Relaxed structures from a DFT study of Ag at the coincidence interface of Cu(111) with N-terminated TiN(111)

They can include metastable forms and reference structures, such as a clean host or a free molecule. Learned potentials proposed many of the starting structures, and made any amorphous part.

A slab (AgCu84N36Ti27), relaxed in r2SCAN with the first 30 atoms held:
148
Lattice="7.5849 4.3791 0 -7.5849 4.3791 0 0 0 34.14" pbc="T T F"
Ti -0.851 1.46 12.562
Ti -3.37 2.925 12.562
Ti 1.687 2.925 12.562
Ti -5.908 4.39 12.562
Ti -0.851 4.39 12.562
Ti 4.206 4.39 12.562
Ti -3.38 5.839 12.562
Ti 1.677 5.839 12.562
Ti -0.842 7.304 12.562
N -5.062 2.925 13.506
N -0.005 2.925 13.506
N 5.052 2.925 13.506
N -0.005 0.006 13.638
N -2.534 1.465 13.649
N 2.523 1.465 13.649
N -2.534 4.385 13.638
N 2.523 4.385 13.638
N -0.005 5.844 13.649
Cu -1.256 0.756 15.253
Cu -2.558 2.927 15.253
Cu 2.499 2.927 15.253
Cu -6.316 5.093 15.253
Cu -3.784 5.134 15.253
Cu -1.259 5.093 15.253
Cu 1.273 5.135 15.253
Cu 3.798 5.093 15.253
Cu -0.029 7.306 15.253
Cu -5.062 2.925 15.401
Cu -0.005 2.925 15.401
Cu 5.052 2.925 15.401
Ag 1.681 2.924 4.833
N 0 0.014 6.501
N -2.534 1.465 6.492
N 2.52 1.471 6.481
N -5.062 2.925 6.492
N 0.001 2.925 6.481
N 5.041 2.925 6.501
N -2.534 4.385 6.492
N 2.52 4.379 6.481
N -0.001 5.836 6.501
Ti -1.699 2.925 7.32
Ti -4.215 4.377 7.32
Ti 5.893 4.386 7.325
Ti -1.692 5.842 7.326
Ti 3.37 5.851 7.32
Ti 0.84 7.304 7.326
Ti 0.827 1.448 7.361
Ti 3.385 2.925 7.361
Ti 0.827 4.402 7.361
N -0.847 1.466 8.824
N -3.375 2.925 8.816
N 1.681 2.925 8.836
N -5.905 4.387 8.824
N -0.847 4.384 8.824
N 4.206 4.384 8.824
N -3.379 5.844 8.824
N 1.68 5.841 8.824
N -0.847 7.304 8.829
Ti -2.533 1.464 9.998
Ti 2.523 1.464 10.005
Ti -5.062 2.924 9.999
Ti -0.005 2.924 10.007
Ti 5.055 2.924 10.004
Ti -2.533 4.384 9.998
Ti 2.524 4.384 10.005
Ti 7.578 4.381 10.003
Ti -0.006 5.846 10.003
N 0.838 1.464 11.237
N -1.691 2.924 11.234
N 3.367 2.924 11.237
N -4.218 4.383 11.234
N 0.837 4.384 11.237
N 5.894 4.384 11.236
N -1.691 5.843 11.236
N 3.367 5.845 11.235
N 0.839 7.303 11.236
Cu -0.005 0.007 17.307
Cu -2.533 4.386 17.307
Cu 2.524 4.386 17.307
Cu -1.281 2.197 17.353
Cu 1.265 2.185 17.353
Cu 3.775 2.197 17.353
Cu -5.054 4.397 17.353
Cu 0.003 4.397 17.353
Cu 5.059 4.397 17.353
Cu -1.263 6.564 17.353
Cu 1.247 6.576 17.353
Cu 3.793 6.564 17.353
Cu -2.533 1.467 19.422
Cu -0.006 1.463 19.407
Cu 2.523 1.467 19.422
Cu -6.329 3.66 19.406
Cu -3.792 3.658 19.407
Cu -1.272 3.66 19.406
Cu 1.264 3.658 19.406
Cu 3.784 3.66 19.406
Cu 6.321 3.658 19.406
Cu -2.535 5.842 19.407
Cu -0.005 5.847 19.422
Cu 2.522 5.842 19.407
Cu -1.266 0.739 21.478
Cu 1.26 0.739 21.478
Cu -5.059 2.929 21.469
Cu -2.531 2.929 21.477
Cu -0.003 2.929 21.469
Cu 2.525 2.93 21.477
Cu 5.054 2.929 21.469
Cu -3.795 5.118 21.478
Cu -1.268 5.118 21.478
Cu 1.262 5.118 21.478
Cu 3.788 5.118 21.478
Cu -0.003 7.309 21.477
Cu -0.004 0.01 23.541
Cu -3.796 2.2 23.54
Cu -1.267 2.2 23.54
Cu 1.26 2.2 23.54
Cu 3.79 2.2 23.54
Cu -5.06 4.388 23.54
Cu -2.532 4.389 23.541
Cu -0.003 4.389 23.54
Cu 2.525 4.389 23.541
Cu 5.053 4.388 23.54
Cu -1.268 6.579 23.54
Cu 1.262 6.579 23.54
Cu -2.529 1.472 25.599
Cu 0 1.471 25.6
Cu 2.528 1.472 25.599
Cu -6.321 3.661 25.6
Cu -3.793 3.661 25.6
Cu -1.264 3.661 25.6
Cu 1.264 3.661 25.6
Cu 3.792 3.661 25.6
Cu 6.32 3.661 25.6
Cu -2.529 5.851 25.6
Cu 0 5.851 25.599
Cu 2.528 5.851 25.6
Cu -1.266 0.741 27.64
Cu 1.262 0.741 27.64
Cu -5.058 2.931 27.64
Cu -2.53 2.931 27.64
Cu -0.002 2.931 27.64
Cu 2.526 2.931 27.64
Cu 5.055 2.931 27.64
Cu -3.795 5.12 27.64
Cu -1.266 5.12 27.64
Cu 1.262 5.12 27.64
Cu 3.79 5.12 27.64
Cu -0.002 7.31 27.64

A slab (AgCu84N36Ti27), relaxed in r2SCAN with the first 30 atoms held:
148
Lattice="7.5849 4.3791 0 -7.5849 4.3791 0 0 0 34.14" pbc="T T F"
Ti -0.851 1.46 12.562
Ti -3.37 2.925 12.562
Ti 1.687 2.925 12.562
Ti -5.908 4.39 12.562
Ti -0.851 4.39 12.562
Ti 4.206 4.39 12.562
Ti -3.38 5.839 12.562
Ti 1.677 5.839 12.562
Ti -0.842 7.304 12.562
N -5.062 2.925 13.506
N -0.005 2.925 13.506
N 5.052 2.925 13.506
N -0.005 0.006 13.638
N -2.534 1.465 13.649
N 2.523 1.465 13.649
N -2.534 4.385 13.638
N 2.523 4.385 13.638
N -0.005 5.844 13.649
Cu -1.256 0.756 15.253
Cu -2.558 2.927 15.253
Cu 2.499 2.927 15.253
Cu -6.316 5.093 15.253
Cu -3.784 5.134 15.253
Cu -1.259 5.093 15.253
Cu 1.273 5.135 15.253
Cu 3.798 5.093 15.253
Cu -0.029 7.306 15.253
Cu -5.062 2.925 15.401
Cu -0.005 2.925 15.401
Cu 5.052 2.925 15.401
N -0.005 0.006 6.5
N -2.534 1.466 6.5
N 2.523 1.466 6.5
N -5.062 2.925 6.5
N -0.006 2.925 6.501
N 5.051 2.925 6.5
N -2.534 4.385 6.5
N 2.523 4.385 6.5
N -0.005 5.845 6.5
Ti 0.837 1.466 7.308
Ti -1.691 2.925 7.308
Ti 3.366 2.925 7.308
Ti -4.219 4.385 7.308
Ti 0.837 4.385 7.308
Ti 5.894 4.385 7.308
Ti -1.691 5.845 7.308
Ti 3.366 5.845 7.308
Ti 0.837 7.305 7.308
N -0.848 1.465 8.845
N -3.375 2.925 8.845
N 1.681 2.925 8.845
N -5.905 4.385 8.845
N -0.848 4.385 8.845
N 4.208 4.385 8.845
N -3.377 5.844 8.845
N 1.68 5.844 8.845
N -0.847 7.304 8.845
Ti -0.005 0.005 9.991
Ti -2.533 1.464 9.991
Ti 2.524 1.464 9.991
Ti -5.061 2.924 9.992
Ti -0.005 2.924 9.992
Ti 5.052 2.924 9.993
Ti -2.533 4.384 9.991
Ti 2.524 4.384 9.991
Ti -0.005 5.843 9.991
N 0.838 1.465 11.236
N -1.69 2.924 11.236
N 3.366 2.924 11.236
N -4.219 4.384 11.236
N 0.838 4.384 11.236
N 5.894 4.384 11.236
N -1.69 5.844 11.236
N 3.366 5.844 11.236
N 0.838 7.304 11.236
Cu -0.005 0.006 17.309
Cu -2.533 4.385 17.306
Cu 2.524 4.385 17.306
Cu -1.282 2.196 17.353
Cu 1.266 2.185 17.354
Cu 3.776 2.197 17.354
Cu -5.054 4.397 17.353
Cu 0.002 4.395 17.354
Cu 5.058 4.397 17.354
Cu -1.263 6.563 17.354
Cu 1.246 6.575 17.353
Cu 3.792 6.565 17.354
Cu -2.537 1.468 19.424
Cu -0.007 1.463 19.407
Cu 2.526 1.468 19.424
Cu -6.328 3.658 19.406
Cu -3.793 3.659 19.408
Cu -1.274 3.658 19.408
Cu 1.265 3.657 19.408
Cu 3.783 3.66 19.408
Cu 6.319 3.657 19.407
Cu -2.534 5.84 19.409
Cu -0.006 5.842 19.424
Cu 2.52 5.84 19.408
Cu -1.27 0.738 21.473
Cu 1.261 0.738 21.474
Cu -5.06 2.927 21.471
Cu -2.536 2.93 21.484
Cu -0.004 2.928 21.471
Cu 2.528 2.93 21.484
Cu 5.052 2.926 21.471
Cu -3.792 5.118 21.484
Cu -1.27 5.112 21.485
Cu 1.261 5.112 21.484
Cu 3.783 5.118 21.485
Cu -0.004 7.304 21.473
Cu -0.005 0.007 23.524
Cu -1.271 2.199 23.537
Cu 1.262 2.199 23.537
Cu -5.059 4.388 23.537
Cu 5.05 4.388 23.537
Cu -1.269 6.574 23.537
Cu 1.26 6.574 23.537
Cu -3.801 2.199 23.554
Cu 3.791 2.2 23.555
Cu -2.533 4.386 23.561
Cu -0.005 4.383 23.554
Cu 2.523 4.386 23.561
Cu -2.529 1.469 25.605
Cu -0.002 1.466 25.584
Cu 2.525 1.468 25.605
Cu -1.264 3.65 25.617
Cu 1.26 3.65 25.617
Cu -6.325 3.66 25.585
Cu -3.803 3.662 25.617
Cu 3.799 3.662 25.617
Cu 6.321 3.66 25.584
Cu -0.002 5.849 25.605
Cu -2.523 5.854 25.617
Cu 2.52 5.854 25.617
Cu -1.292 0.752 27.632
Cu 1.284 0.752 27.632
Cu -0.004 7.279 27.632
Cu -5.071 2.934 27.669
Cu -2.542 2.932 27.653
Cu -0.004 2.915 27.669
Cu 2.534 2.932 27.652
Cu 5.063 2.934 27.668
Cu -3.788 5.123 27.652
Cu -1.267 5.106 27.653
Cu 1.259 5.106 27.653
Cu 3.779 5.123 27.653
Ag -0.006 0.011 29.701

A slab (AgCu83N36Ti27), relaxed in r2SCAN with the first 30 atoms held:
147
Lattice="7.5849 4.3791 0 -7.5849 4.3791 0 0 0 34.14" pbc="T T F"
Ti -0.851 1.46 12.562
Ti -3.37 2.925 12.562
Ti 1.687 2.925 12.562
Ti -5.908 4.39 12.562
Ti -0.851 4.39 12.562
Ti 4.206 4.39 12.562
Ti -3.38 5.839 12.562
Ti 1.677 5.839 12.562
Ti -0.842 7.304 12.562
N -5.062 2.925 13.506
N -0.005 2.925 13.506
N 5.052 2.925 13.506
N -0.005 0.006 13.638
N -2.534 1.465 13.649
N 2.523 1.465 13.649
N -2.534 4.385 13.638
N 2.523 4.385 13.638
N -0.005 5.844 13.649
Cu -1.256 0.756 15.253
Cu -2.558 2.927 15.253
Cu 2.499 2.927 15.253
Cu -6.316 5.093 15.253
Cu -3.784 5.134 15.253
Cu -1.259 5.093 15.253
Cu 1.273 5.135 15.253
Cu 3.798 5.093 15.253
Cu -0.029 7.306 15.253
Cu -5.062 2.925 15.401
Cu -0.005 2.925 15.401
Cu 5.052 2.925 15.401
N -0.005 0.006 6.501
N -2.534 1.466 6.501
N 2.523 1.466 6.501
N -5.062 2.925 6.501
N -0.005 2.926 6.501
N 5.051 2.925 6.501
N -2.534 4.385 6.501
N 2.523 4.385 6.501
N -0.006 5.845 6.501
Ti 0.837 1.466 7.309
Ti -1.691 2.926 7.309
Ti 3.366 2.925 7.309
Ti -4.219 4.385 7.309
Ti 0.837 4.385 7.309
Ti 5.894 4.385 7.309
Ti -1.691 5.845 7.309
Ti 3.365 5.845 7.309
Ti 0.837 7.305 7.309
N -0.848 1.465 8.846
N -3.375 2.925 8.846
N 1.681 2.925 8.846
N -5.905 4.385 8.846
N -0.848 4.385 8.846
N 4.208 4.385 8.846
N -3.377 5.844 8.846
N 1.68 5.844 8.846
N -0.847 7.304 8.846
Ti -0.005 0.005 9.991
Ti -2.533 1.464 9.992
Ti 2.524 1.464 9.992
Ti -5.061 2.924 9.993
Ti -0.005 2.924 9.993
Ti 5.052 2.924 9.993
Ti -2.533 4.384 9.992
Ti 2.524 4.384 9.991
Ti -0.005 5.843 9.992
N 0.838 1.465 11.237
N -1.69 2.924 11.236
N 3.366 2.924 11.236
N -4.219 4.384 11.236
N 0.838 4.384 11.236
N 5.894 4.384 11.236
N -1.69 5.844 11.237
N 3.366 5.844 11.236
N 0.838 7.304 11.236
Cu -0.004 0.006 17.307
Cu -2.534 4.385 17.307
Cu 2.524 4.384 17.307
Cu -1.282 2.197 17.354
Cu 1.265 2.185 17.352
Cu 3.775 2.196 17.352
Cu -5.054 4.396 17.352
Cu 0.002 4.397 17.354
Cu 5.06 4.396 17.354
Cu -1.262 6.564 17.355
Cu 1.247 6.574 17.355
Cu 3.794 6.563 17.355
Cu -2.534 1.466 19.428
Cu -0.007 1.462 19.406
Cu 2.523 1.466 19.418
Cu -6.329 3.657 19.406
Cu -3.793 3.655 19.406
Cu -1.276 3.66 19.408
Cu 1.262 3.657 19.406
Cu 3.785 3.658 19.406
Cu 6.324 3.659 19.409
Cu -2.534 5.841 19.406
Cu -0.006 5.845 19.428
Cu 2.521 5.836 19.409
Cu -1.263 0.74 21.486
Cu 1.259 0.736 21.473
Cu -2.536 2.929 21.486
Cu -0.012 2.932 21.464
Cu 2.525 2.929 21.472
Cu 5.063 2.932 21.464
Cu -3.794 5.115 21.473
Cu -1.272 5.119 21.487
Cu 1.261 5.111 21.486
Cu 3.789 5.111 21.487
Cu 0.001 7.308 21.486
Cu 2.525 7.296 21.464
Cu -1.275 2.203 23.55
Cu 1.233 2.213 23.51
Cu 3.818 2.214 23.509
Cu -5.06 4.355 23.51
Cu -0.011 4.391 23.55
Cu 5.063 4.391 23.55
Cu -1.259 6.582 23.55
Cu 1.263 6.567 23.55
Cu 3.788 6.567 23.55
Cu 0.004 0.011 23.559
Cu -2.538 4.391 23.559
Cu 2.525 4.379 23.559
Cu -2.528 1.47 25.622
Cu -0.053 1.467 25.628
Ag 2.529 1.47 25.644
Cu -3.763 3.614 25.629
Cu -1.261 3.658 25.622
Cu 1.24 3.707 25.629
Cu 3.818 3.707 25.629
Cu 6.319 3.658 25.622
Cu -2.474 5.846 25.628
Cu 0.001 5.849 25.622
Cu 2.529 5.851 25.622
Cu 1.236 7.993 25.629
Cu -5.058 2.939 27.672
Cu -2.517 2.923 27.68
Cu 0.008 2.923 27.672
Cu 5.046 2.923 27.672
Cu -1.254 5.11 27.679
Cu 1.264 5.132 27.679
Cu 3.79 5.132 27.679
Cu 6.308 5.11 27.68
Cu -0.014 7.302 27.68
Cu 1.226 0.717 27.757
Cu 2.527 2.972 27.757
Cu -3.756 5.097 27.757

A slab (AgCu84N36Ti27), relaxed in r2SCAN with the first 30 atoms held:
148
Lattice="7.5849 4.3791 0 -7.5849 4.3791 0 0 0 34.14" pbc="T T F"
Ti -0.851 1.46 12.562
Ti -3.37 2.925 12.562
Ti 1.687 2.925 12.562
Ti -5.908 4.39 12.562
Ti -0.851 4.39 12.562
Ti 4.206 4.39 12.562
Ti -3.38 5.839 12.562
Ti 1.677 5.839 12.562
Ti -0.842 7.304 12.562
N -5.062 2.925 13.506
N -0.005 2.925 13.506
N 5.052 2.925 13.506
N -0.005 0.006 13.638
N -2.534 1.465 13.649
N 2.523 1.465 13.649
N -2.534 4.385 13.638
N 2.523 4.385 13.638
N -0.005 5.844 13.649
Cu -1.256 0.756 15.253
Cu -2.558 2.927 15.253
Cu 2.499 2.927 15.253
Cu -6.316 5.093 15.253
Cu -3.784 5.134 15.253
Cu -1.259 5.093 15.253
Cu 1.273 5.135 15.253
Cu 3.798 5.093 15.253
Cu -0.029 7.306 15.253
Cu -5.062 2.925 15.401
Cu -0.005 2.925 15.401
Cu 5.052 2.925 15.401
Ag -4.223 4.377 2.995
Ti -4.219 4.385 5.665
N 2.51 1.487 6.369
N -2.509 4.385 6.369
N 2.51 7.283 6.37
N -0.015 2.909 6.535
N 5.055 2.933 6.518
N 2.541 4.385 6.535
N 7.57 4.385 6.518
N 5.055 5.837 6.518
N -0.015 5.861 6.535
Ti 0.874 1.443 7.308
Ti -1.729 2.946 7.308
Ti 3.366 2.882 7.308
Ti 0.837 4.385 7.335
Ti -1.729 5.824 7.308
Ti 3.366 5.888 7.308
Ti 0.874 7.327 7.309
Ti 5.894 4.385 7.369
N 1.69 2.91 8.819
N -0.866 4.385 8.82
N 1.688 5.859 8.82
N -0.851 1.461 8.857
N -3.351 2.881 8.894
N -5.955 4.385 8.894
N 4.213 4.385 8.857
N -3.352 5.887 8.894
N -0.85 7.308 8.857
Ti -5.05 2.944 9.942
Ti -2.558 4.384 9.94
Ti -5.049 5.822 9.94
Ti -0.005 0.006 10.008
Ti -2.532 1.465 10.009
Ti -0.009 2.917 10.001
Ti 5.052 2.924 10.009
Ti 2.532 4.383 10
Ti -0.01 5.851 10
N 0.841 1.47 11.237
N -1.688 2.93 11.237
N 3.36 2.924 11.237
N -4.219 4.384 11.224
N 0.838 4.384 11.228
N -1.687 5.839 11.237
N 3.36 5.843 11.237
N 0.841 7.298 11.237
N 5.895 4.385 11.258
Cu -0.004 0.006 17.307
Cu -2.533 4.385 17.308
Cu 2.523 4.386 17.308
Cu -1.281 2.197 17.353
Cu 1.265 2.185 17.353
Cu 3.775 2.197 17.353
Cu -5.054 4.397 17.353
Cu 0.003 4.396 17.353
Cu 5.059 4.396 17.353
Cu -1.263 6.564 17.354
Cu 1.247 6.576 17.353
Cu 3.794 6.564 17.353
Cu -2.533 1.467 19.423
Cu -0.006 1.462 19.408
Cu 2.523 1.467 19.422
Cu -6.329 3.659 19.408
Cu -3.792 3.658 19.407
Cu -1.272 3.659 19.408
Cu 1.264 3.658 19.408
Cu 3.784 3.659 19.407
Cu 6.321 3.658 19.408
Cu -2.534 5.841 19.408
Cu -0.005 5.846 19.422
Cu 2.522 5.841 19.408
Cu -1.266 0.738 21.479
Cu 1.26 0.738 21.48
Cu -5.059 2.928 21.471
Cu -2.531 2.929 21.479
Cu -0.003 2.928 21.471
Cu 2.525 2.928 21.479
Cu 5.054 2.928 21.471
Cu -3.795 5.117 21.479
Cu -1.268 5.117 21.48
Cu 1.262 5.117 21.479
Cu 3.788 5.117 21.48
Cu -0.003 7.308 21.479
Cu -0.003 0.008 23.544
Cu -3.796 2.198 23.542
Cu -1.267 2.199 23.542
Cu 1.26 2.198 23.542
Cu 3.79 2.198 23.542
Cu -5.06 4.387 23.542
Cu -2.532 4.387 23.544
Cu -0.003 4.387 23.542
Cu 2.525 4.387 23.544
Cu 5.053 4.387 23.542
Cu -1.268 6.577 23.542
Cu 1.262 6.578 23.542
Cu -2.529 1.47 25.601
Cu 0 1.47 25.602
Cu 2.528 1.47 25.601
Cu -6.321 3.659 25.602
Cu -3.793 3.659 25.602
Cu -1.264 3.66 25.602
Cu 1.264 3.66 25.602
Cu 3.792 3.659 25.602
Cu 6.32 3.659 25.602
Cu -2.529 5.849 25.602
Cu 0 5.849 25.601
Cu 2.528 5.849 25.602
Cu -1.266 0.739 27.643
Cu 1.262 0.739 27.643
Cu -5.058 2.929 27.643
Cu -2.53 2.929 27.643
Cu -0.002 2.929 27.643
Cu 2.526 2.929 27.643
Cu 5.055 2.929 27.643
Cu -3.795 5.118 27.643
Cu -1.266 5.118 27.643
Cu 1.262 5.118 27.643
Cu 3.79 5.118 27.643
Cu -0.002 7.308 27.643

A slab (Cu84N36Ti27), relaxed in r2SCAN with the first 30 atoms held:
147
Lattice="7.5849 4.3791 0 -7.5849 4.3791 0 0 0 34.14" pbc="T T F"
Ti -0.851 1.46 12.562
Ti -3.37 2.925 12.562
Ti 1.687 2.925 12.562
Ti -5.908 4.39 12.562
Ti -0.851 4.39 12.562
Ti 4.206 4.39 12.562
Ti -3.38 5.839 12.562
Ti 1.677 5.839 12.562
Ti -0.842 7.304 12.562
N -5.062 2.925 13.506
N -0.005 2.925 13.506
N 5.052 2.925 13.506
N -0.005 0.006 13.638
N -2.534 1.465 13.649
N 2.523 1.465 13.649
N -2.534 4.385 13.638
N 2.523 4.385 13.638
N -0.005 5.844 13.649
Cu -1.256 0.756 15.253
Cu -2.558 2.927 15.253
Cu 2.499 2.927 15.253
Cu -6.316 5.093 15.253
Cu -3.784 5.134 15.253
Cu -1.259 5.093 15.253
Cu 1.273 5.135 15.253
Cu 3.798 5.093 15.253
Cu -0.029 7.306 15.253
Cu -5.062 2.925 15.401
Cu -0.005 2.925 15.401
Cu 5.052 2.925 15.401
Ti -4.219 4.385 5.711
N 2.518 1.474 6.372
N -2.523 4.385 6.372
N 2.518 7.296 6.372
N -0.017 2.905 6.535
N 5.055 2.932 6.519
N 2.547 4.385 6.535
N 7.572 4.385 6.519
N 5.055 5.838 6.519
N -0.017 5.865 6.535
Ti 0.863 1.442 7.328
Ti -1.723 2.936 7.328
Ti 3.373 2.891 7.328
Ti 0.838 4.385 7.341
Ti -1.724 5.834 7.328
Ti 3.373 5.879 7.329
Ti 0.864 7.328 7.329
Ti 5.894 4.385 7.379
N -0.85 1.462 8.842
N 1.689 2.911 8.812
N -0.865 4.385 8.812
N 4.212 4.385 8.843
N 1.688 5.858 8.813
N -0.849 7.307 8.843
N -3.349 2.879 8.888
N -5.958 4.385 8.888
N -3.35 5.889 8.887
Ti -5.049 2.945 9.949
Ti -2.558 4.384 9.946
Ti -5.049 5.822 9.946
Ti -0.005 0.006 10.015
Ti -2.532 1.465 10.016
Ti -0.008 2.919 10.007
Ti 5.052 2.924 10.016
Ti 2.53 4.383 10.006
Ti -0.009 5.849 10.006
N 0.842 1.47 11.237
N -1.688 2.93 11.237
N 3.36 2.924 11.237
N -4.219 4.384 11.224
N 0.838 4.384 11.23
N -1.687 5.838 11.237
N 3.36 5.844 11.237
N 0.841 7.298 11.237
N 5.895 4.385 11.257
Cu -0.004 0.006 17.307
Cu -2.533 4.385 17.307
Cu 2.524 4.385 17.307
Cu -1.281 2.196 17.353
Cu 1.265 2.185 17.353
Cu 3.775 2.196 17.353
Cu -5.054 4.396 17.353
Cu 0.003 4.396 17.353
Cu 5.059 4.396 17.353
Cu -1.263 6.564 17.353
Cu 1.247 6.575 17.353
Cu 3.794 6.564 17.353
Cu -2.533 1.466 19.422
Cu -0.006 1.461 19.407
Cu 2.523 1.466 19.422
Cu -6.328 3.658 19.407
Cu -3.792 3.657 19.407
Cu -1.272 3.658 19.407
Cu 1.264 3.657 19.407
Cu 3.784 3.659 19.407
Cu 6.321 3.657 19.407
Cu -2.534 5.84 19.407
Cu -0.005 5.845 19.422
Cu 2.522 5.84 19.408
Cu -1.266 0.737 21.479
Cu 1.26 0.737 21.479
Cu -5.059 2.927 21.47
Cu -2.531 2.928 21.478
Cu -0.003 2.927 21.47
Cu 2.526 2.928 21.479
Cu 5.054 2.927 21.47
Cu -3.795 5.116 21.479
Cu -1.268 5.116 21.479
Cu 1.262 5.116 21.479
Cu 3.788 5.116 21.479
Cu -0.003 7.307 21.479
Cu -0.003 0.007 23.543
Cu -3.796 2.197 23.541
Cu -1.266 2.197 23.541
Cu 1.261 2.197 23.541
Cu 3.79 2.197 23.541
Cu -5.06 4.386 23.541
Cu -2.532 4.386 23.543
Cu -0.003 4.386 23.541
Cu 2.525 4.386 23.543
Cu 5.054 4.386 23.541
Cu -1.268 6.576 23.541
Cu 1.262 6.577 23.541
Cu -2.528 1.469 25.6
Cu 0 1.468 25.601
Cu 2.528 1.469 25.6
Cu -6.321 3.658 25.602
Cu -3.793 3.658 25.601
Cu -1.264 3.658 25.601
Cu 1.264 3.658 25.601
Cu 3.792 3.658 25.601
Cu 6.32 3.658 25.601
Cu -2.529 5.848 25.601
Cu 0 5.848 25.6
Cu 2.528 5.848 25.601
Cu -1.266 0.738 27.642
Cu 1.262 0.738 27.642
Cu -5.058 2.927 27.642
Cu -2.53 2.927 27.642
Cu -0.002 2.928 27.642
Cu 2.526 2.928 27.642
Cu 5.055 2.927 27.642
Cu -3.795 5.117 27.642
Cu -1.266 5.117 27.642
Cu 1.262 5.117 27.642
Cu 3.791 5.117 27.642
Cu -0.002 7.307 27.642

A slab (Cu84N36Ti27), relaxed in r2SCAN with the first 30 atoms held:
147
Lattice="7.5849 4.3791 0 -7.5849 4.3791 0 0 0 34.14" pbc="T T F"
Ti -0.851 1.46 12.562
Ti -3.37 2.925 12.562
Ti 1.687 2.925 12.562
Ti -5.908 4.39 12.562
Ti -0.851 4.39 12.562
Ti 4.206 4.39 12.562
Ti -3.38 5.839 12.562
Ti 1.677 5.839 12.562
Ti -0.842 7.304 12.562
N -5.062 2.925 13.506
N -0.005 2.925 13.506
N 5.052 2.925 13.506
N -0.005 0.006 13.638
N -2.534 1.465 13.649
N 2.523 1.465 13.649
N -2.534 4.385 13.638
N 2.523 4.385 13.638
N -0.005 5.844 13.649
Cu -1.256 0.756 15.253
Cu -2.558 2.927 15.253
Cu 2.499 2.927 15.253
Cu -6.316 5.093 15.253
Cu -3.784 5.134 15.253
Cu -1.259 5.093 15.253
Cu 1.273 5.135 15.253
Cu 3.798 5.093 15.253
Cu -0.029 7.306 15.253
Cu -5.062 2.925 15.401
Cu -0.005 2.925 15.401
Cu 5.052 2.925 15.401
N -0.005 0.006 6.501
N -2.534 1.466 6.501
N 2.523 1.466 6.501
N -5.062 2.925 6.501
N -0.005 2.926 6.501
N 5.051 2.925 6.501
N -2.534 4.385 6.501
N 2.523 4.385 6.501
N -0.005 5.845 6.501
Ti 0.837 1.466 7.309
Ti -1.691 2.925 7.309
Ti 3.366 2.925 7.309
Ti -4.219 4.385 7.309
Ti 0.837 4.385 7.309
Ti 5.894 4.385 7.309
Ti -1.691 5.845 7.309
Ti 3.366 5.845 7.309
Ti 0.837 7.305 7.309
N -0.848 1.465 8.846
N -3.375 2.925 8.846
N 1.681 2.925 8.846
N -5.905 4.385 8.846
N -0.848 4.385 8.846
N 4.208 4.385 8.846
N -3.377 5.844 8.846
N 1.68 5.844 8.846
N -0.847 7.304 8.846
Ti -0.005 0.005 9.991
Ti -2.533 1.464 9.992
Ti 2.524 1.464 9.992
Ti -5.061 2.924 9.993
Ti -0.005 2.924 9.993
Ti 5.052 2.924 9.993
Ti -2.533 4.384 9.991
Ti 2.524 4.384 9.991
Ti -0.005 5.843 9.992
N 0.838 1.465 11.236
N -1.69 2.924 11.236
N 3.366 2.924 11.236
N -4.219 4.384 11.236
N 0.838 4.384 11.236
N 5.894 4.384 11.236
N -1.69 5.844 11.236
N 3.366 5.844 11.236
N 0.838 7.304 11.236
Cu -0.005 0.006 17.307
Cu -2.533 4.385 17.308
Cu 2.523 4.385 17.307
Cu -1.282 2.196 17.353
Cu 1.265 2.184 17.354
Cu 3.775 2.196 17.353
Cu -5.054 4.396 17.353
Cu 0.002 4.396 17.353
Cu 5.059 4.396 17.353
Cu -1.263 6.564 17.354
Cu 1.247 6.575 17.353
Cu 3.793 6.564 17.354
Cu -2.534 1.466 19.422
Cu -0.007 1.461 19.408
Cu 2.523 1.466 19.422
Cu -6.329 3.658 19.408
Cu -3.793 3.657 19.408
Cu -1.273 3.658 19.407
Cu 1.264 3.657 19.407
Cu 3.784 3.658 19.407
Cu 6.32 3.657 19.408
Cu -2.535 5.84 19.408
Cu -0.006 5.845 19.422
Cu 2.522 5.84 19.408
Cu -1.267 0.736 21.479
Cu 1.259 0.736 21.48
Cu -5.06 2.926 21.471
Cu -2.532 2.927 21.479
Cu -0.003 2.927 21.471
Cu 2.525 2.927 21.479
Cu 5.053 2.927 21.471
Cu -3.795 5.115 21.479
Cu -1.269 5.115 21.48
Cu 1.261 5.115 21.479
Cu 3.788 5.115 21.48
Cu -0.004 7.306 21.479
Cu -0.004 0.007 23.543
Cu -3.797 2.197 23.542
Cu -1.267 2.197 23.542
Cu 1.259 2.197 23.542
Cu 3.789 2.197 23.542
Cu -5.061 4.385 23.542
Cu -2.533 4.386 23.543
Cu -0.004 4.386 23.542
Cu 2.524 4.386 23.543
Cu 5.053 4.386 23.542
Cu -1.269 6.576 23.542
Cu 1.261 6.576 23.542
Cu -2.53 1.469 25.601
Cu -0.001 1.468 25.602
Cu 2.527 1.468 25.601
Cu -6.322 3.658 25.602
Cu -3.794 3.658 25.602
Cu -1.266 3.658 25.602
Cu 1.262 3.658 25.602
Cu 3.791 3.658 25.602
Cu 6.319 3.658 25.602
Cu -2.53 5.847 25.602
Cu -0.002 5.848 25.601
Cu 2.527 5.847 25.602
Cu -1.267 0.737 27.643
Cu 1.261 0.737 27.643
Cu -5.06 2.927 27.643
Cu -2.531 2.927 27.643
Cu -0.003 2.927 27.643
Cu 2.525 2.927 27.642
Cu 5.053 2.927 27.643
Cu -3.796 5.117 27.643
Cu -1.267 5.117 27.643
Cu 1.261 5.117 27.643
Cu 3.789 5.117 27.643
Cu -0.003 7.306 27.643
